Relaxed surfaces of YRu2P2 (I4/mmm)

Miller indices refer to the conventional cell with roughly a = 4.0 Å, c = 9.4 Å. A slab's termination, or an adsorbate's site, needn't be the most stable one. Unless it was free, the lattice is the bulk crystal's, which may come from another functional.

A (001) slab (4 P, 4 Ru and 2 Y atoms), relaxed in RPBE with the first 6 atoms held:
10
Lattice="4.0677 0 0 0 4.0677 0 0 0 23.7638" pbc="T T F"
P 0 0 6.522
Ru 2.034 0 7.67
Ru 0 2.034 7.67
P 2.034 2.034 8.804
Y 0 0 10.023
P 2.034 2.034 11.241
Ru 2.034 0 12.457
Ru 0 2.034 12.457
P 0 0 13.755
Y 2.034 2.034 14.645

A (001) slab with H added as an adsorbate (1 H, 8 P, 8 Ru and 4 Y atoms), relaxed in RPBE with the first 12 atoms held:
21
Lattice="4.0677 4.0677 0 -4.0677 4.0677 0 0 0 23.7638" pbc="T T F"
P 0 0 6.522
P 0 4.068 6.522
Ru 0 2.034 7.67
Ru -2.034 4.068 7.67
Ru 2.034 4.068 7.67
Ru 0 6.102 7.67
P -2.034 2.034 8.804
P 2.034 2.034 8.804
Y 0 0 10.023
Y 0 4.068 10.023
P -2.034 2.034 11.241
P 2.034 2.034 11.241
Ru 0 2.034 12.426
Ru -2.034 4.068 12.411
Ru 0 6.102 12.426
Ru 2.034 4.068 12.468
P -4 4.068 13.728
P -0.068 4.068 13.728
Y 2.034 2.246 14.726
Y 2.034 5.89 14.726
H 2.034 4.068 16.057

A (001) slab with H added as an adsorbate (1 H, 8 P, 8 Ru and 4 Y atoms), relaxed in RPBE with the first 12 atoms held:
21
Lattice="4.0677 4.0677 0 -4.0677 4.0677 0 0 0 23.7638" pbc="T T F"
P 0 0 6.522
P 0 4.068 6.522
Ru 0 2.034 7.67
Ru -2.034 4.068 7.67
Ru 2.034 4.068 7.67
Ru 0 6.102 7.67
P -2.034 2.034 8.804
P 2.034 2.034 8.804
Y 0 0 10.023
Y 0 4.068 10.023
P -2.034 2.034 11.241
P 2.034 2.034 11.241
Ru -0.004 2.039 12.411
Ru -2.029 4.064 12.411
Ru 2.031 4.069 12.454
Ru 0.001 6.099 12.454
P 0.023 0.023 13.729
P -0.015 4.053 13.757
Y 2.018 6.086 14.618
Y 2.056 2.056 14.738
H 2.575 2.575 16.665

A (001) slab with CH3 added as an adsorbate (1 C, 3 H, 8 P, 8 Ru and 4 Y atoms), relaxed in RPBE with the first 12 atoms held:
24
Lattice="4.0677 4.0677 0 -4.0677 4.0677 0 0 0 23.7638" pbc="T T F"
P 0 0 6.522
P 0 4.068 6.522
Ru 0 2.034 7.67
Ru -2.034 4.068 7.67
Ru 2.034 4.068 7.67
Ru 0 6.102 7.67
P -2.034 2.034 8.804
P 2.034 2.034 8.804
Y 0 0 10.023
Y 0 4.068 10.023
P -2.034 2.034 11.241
P 2.034 2.034 11.241
Ru 0 2.032 12.423
Ru -2.034 4.068 12.417
Ru -0.001 6.101 12.424
Ru 2.032 4.067 12.452
P -4.002 4.066 13.73
P -0.065 4.066 13.73
Y 2.042 2.271 14.739
Y 2.042 5.87 14.717
C 2.083 4.033 16.705
H 2.807 3.298 17.127
H 1.127 3.861 17.237
H 2.481 4.973 17.156

A (001) slab with CH3 added as an adsorbate (1 C, 3 H, 8 P, 8 Ru and 4 Y atoms), relaxed in RPBE with the first 12 atoms held:
24
Lattice="4.0677 4.0677 0 -4.0677 4.0677 0 0 0 23.7638" pbc="T T F"
P 0 0 6.522
P 0 4.068 6.522
Ru 0 2.034 7.67
Ru -2.034 4.068 7.67
Ru 2.034 4.068 7.67
Ru 0 6.102 7.67
P -2.034 2.034 8.804
P 2.034 2.034 8.804
Y 0 0 10.023
Y 0 4.068 10.023
P -2.034 2.034 11.241
P 2.034 2.034 11.241
Ru -0.001 2.034 12.428
Ru -2.034 4.067 12.428
Ru 2.033 4.069 12.428
Ru 0.001 6.102 12.428
P -0.001 0.001 13.746
P -0.001 4.067 13.746
Y -2.034 2.034 14.583
Y -2.028 6.102 14.771
C -2.004 6.102 17.179
H 1.556 2.914 17.62
H -2.512 5.222 17.62
H -0.987 6.102 17.617

A (001) slab with CH3 added as an adsorbate (1 C, 3 H, 8 P, 8 Ru and 4 Y atoms), relaxed in RPBE with the first 12 atoms held:
24
Lattice="4.0677 4.0677 0 -4.0677 4.0677 0 0 0 23.7638" pbc="T T F"
Y -2.034 2.034 6.623
Y 2.034 2.034 6.623
P 0 0 7.518
P 0 4.068 7.518
Ru 0 2.034 8.821
Ru -2.034 4.068 8.821
Ru 2.034 4.068 8.821
Ru 0 6.102 8.821
P -2.034 2.034 10.023
P 2.034 2.034 10.023
Y 0 0 11.241
Y 0 4.068 11.241
P -2.034 6.1 12.539
P 2.034 6.1 12.539
Ru 0 2.036 13.668
Ru -2.03 4.066 13.667
Ru 2.03 4.066 13.667
Ru 0 6.097 13.667
P 0 0.002 14.833
P 0 4.066 14.824
C 0 0.012 16.699
H -3.17 4.6 17.056
H 3.17 4.6 17.056
H 0 7.112 17.064
